Relaxed crystal structures

Ag2InAlTe4 (I-4), relaxed in revTPSS:
{"group": "I-4", "cell": {"a": 6.423, "c": 12.433}, "sites": [["Ag", "2a", 0, 0, 0], ["Ag", "2c", 0, 0.5, 0.25], ["Al", "2d", 0, 0.5, 0.75], ["In", "2b", 0, 0, 0.5], ["Te", "8g", 0.2569, 0.2375, 0.1307]]}

Ag2BeSiSe4 (I-4), relaxed in revTPSS:
{"group": "I-4", "cell": {"a": 5.91, "c": 10.166}, "sites": [["Ag", "2a", 0, 0, 0], ["Ag", "2c", 0, 0.5, 0.25], ["Be", "2d", 0, 0.5, 0.75], ["Si", "2b", 0, 0, 0.5], ["Se", "8g", 0.304, 0.2479, 0.1285]]}

Ag2BeSiSe4 (I-42m), relaxed in revTPSS:
{"group": "I-42m", "cell": {"a": 5.286, "c": 12.757}, "sites": [["Ag", "4d", 0, 0.5, 0.25], ["Be", "2a", 0, 0, 0], ["Si", "2b", 0, 0, 0.5], ["Se", "8i", 0.2477, 0.2477, 0.1039]]}

Ag2BeGeTe4 (I-42m), relaxed in r2SCAN:
{"group": "I-42m", "cell": {"a": 5.94, "c": 13.09}, "sites": [["Ag", "4d", 0, 0.5, 0.25], ["Be", "2a", 0, 0, 0], ["Ge", "2b", 0, 0, 0.5], ["Te", "8i", 0.2384, 0.2384, 0.1136]]}

Ag2ZnSiTe4 (I-42m), relaxed in revTPSS:
{"group": "I-42m", "cell": {"a": 6.073, "c": 12.864}, "sites": [["Ag", "4d", 0, 0.5, 0.25], ["Zn", "2a", 0, 0, 0], ["Si", "2b", 0, 0, 0.5], ["Te", "8i", 0.2599, 0.2599, 0.1168]]}

SrAg2SiSe4 (I-42m), relaxed in revTPSS:
{"group": "I-42m", "cell": {"a": 7.106, "c": 7.829}, "sites": [["Ag", "4d", 0, 0.5, 0.25], ["Sr", "2a", 0, 0, 0], ["Si", "2b", 0, 0, 0.5], ["Se", "8i", 0.189, 0.189, 0.3381]]}

CaAg2SiSe4 (I222), relaxed in r2SCAN:
{"group": "I222", "cell": {"a": 7.506, "b": 7.082, "c": 7.37}, "sites": [["Ag", "4j", 0, 0.5, 0.299], ["Ca", "2a", 0, 0, 0], ["Si", "2c", 0, 0, 0.5], ["Se", "8k", 0.1769, 0.1849, 0.3213]]}

SrAg2SiSe4 (Ama2), relaxed in r2SCAN:
{"group": "Ama2", "cell": {"a": 10.577, "b": 10.476, "c": 7.181}, "sites": [["Ag", "8c", 0.107, 0.1099, 0.426], ["Sr", "4a", 0, 0, 0.8983], ["Si", "4b", 0.25, 0.2805, -0.0903], ["Se", "8c", 0.074, 0.2843, 0.7258], ["Se", "4b", 0.25, 0.0983, 0.0798], ["Se", "4b", 0.25, 0.4468, 0.1168]]}

SrAg2SiSe4 (I-42m), relaxed in r2SCAN:
{"group": "I-42m", "cell": {"a": 7.121, "c": 7.925}, "sites": [["Ag", "4d", 0, 0.5, 0.25], ["Sr", "2a", 0, 0, 0], ["Si", "2b", 0, 0, 0.5], ["Se", "8i", 0.1875, 0.1875, 0.3391]]}
